Relaxed crystal structures

BaRu2Al9 (P6/mmm), relaxed in r2SCAN:
{"group": "P6/mmm", "cell": {"a": 8.163, "c": 4.017}, "sites": [["Ba", "1a", 0, 0, 0], ["Ru", "2c", "1/3", "2/3", 0], ["Al", "3f", 0.5, 0, 0], ["Al", "6m", 0.2144, 0.4288, 0.5]]}

BaIr2Al9 (P6/mmm), no spin, relaxed in r2SCAN:
{"group": "P6/mmm", "cell": {"a": 8.137, "c": 4.065}, "sites": [["Ba", "1b", 0, 0, 0.5], ["Ir", "2d", "1/3", "2/3", 0.5], ["Al", "3g", 0.5, 0, 0.5], ["Al", "6l", 0.2135, 0.427, 0]]}

KCo2Al9 (P6/mmm), relaxed in r2SCAN:
{"group": "P6/mmm", "cell": {"a": 7.937, "c": 3.85}, "sites": [["K", "1a", 0, 0, 0], ["Co", "2c", "1/3", "2/3", 0], ["Al", "3f", 0.5, 0, 0], ["Al", "6m", 0.2158, 0.4316, 0.5]]}

CsCo2Al9 (P6/mmm), relaxed in r2SCAN:
{"group": "P6/mmm", "cell": {"a": 8.002, "c": 3.925}, "sites": [["Cs", "1a", 0, 0, 0], ["Co", "2c", "1/3", "2/3", 0], ["Al", "3f", 0.5, 0, 0], ["Al", "6m", 0.2195, 0.439, 0.5]]}

CsIr2Al9 (P6/mmm), relaxed in r2SCAN:
{"group": "P6/mmm", "cell": {"a": 8.235, "c": 4.046}, "sites": [["Cs", "1a", 0, 0, 0], ["Ir", "2c", "1/3", "2/3", 0], ["Al", "3f", 0.5, 0, 0], ["Al", "6m", 0.2153, 0.4306, 0.5]]}

Ba2Ir4Al18H (Amm2), no spin, relaxed in r2SCAN:
{"group": "Amm2", "cell": {"a": 8.192, "b": 14.179, "c": 8.085}, "sites": [["Ba", "4c", 0.2516, 0, 0], ["Ir", "8f", 0.2512, 0.1649, 0.4888], ["Al", "4c", 0.238, 0, 0.5115], ["Al", "8f", 0.2455, 0.2507, 0.7383], ["Al", "4e", 0.5, 0.1073, 0.6727], ["Al", "4e", 0.5, 0.1218, 0.3132], ["Al", "4e", 0.5, 0.2119, -0.0056], ["Al", "4d", 0, 0.1096, 0.6746], ["Al", "4d", 0, 0.106, 0.3119], ["Al", "4d", 0, 0.2146, -0.0117], ["H", "2b", 0.5, 0, 0.238]]}

CsRh2Al9 (P6/mmm), relaxed in r2SCAN:
{"group": "P6/mmm", "cell": {"a": 8.199, "c": 4.028}, "sites": [["Cs", "1a", 0, 0, 0], ["Rh", "2c", "1/3", "2/3", 0], ["Al", "3f", 0.5, 0, 0], ["Al", "6m", 0.2154, 0.4308, 0.5]]}

CsIr2Al9 (P6/mmm), relaxed in BEEF-vdW:
{"group": "P6/mmm", "cell": {"a": 8.292, "c": 4.039}, "sites": [["Cs", "1a", 0, 0, 0], ["Ir", "2c", "1/3", "2/3", 0], ["Al", "3f", 0.5, 0, 0], ["Al", "6m", 0.2138, 0.4276, 0.5]]}

CsIr2Al9 (I41/amd), relaxed in r2SCAN:
{"group": "I4_1/amd", "origin": 2, "cell": {"a": 10.875, "c": 7.172}, "sites": [["Cs", "4a", 0, 0.75, 0.125], ["Ir", "8d", 0, 0, 0.5], ["Al", "4b", 0, 0.25, 0.375], ["Al", "32i", 0.124, 0.0494, 0.1956]]}

CsIr2Al9 (P4/mbm), relaxed in r2SCAN:
{"group": "P4/mbm", "cell": {"a": 6.331, "c": 13.148}, "sites": [["Cs", "2b", 0, 0, 0.5], ["Ir", "4e", 0, 0, 0.1863], ["Al", "2a", 0, 0, 0], ["Al", "8k", 0.3475, 0.8475, 0.1054], ["Al", "8k", 0.1502, 0.6502, 0.2555]]}
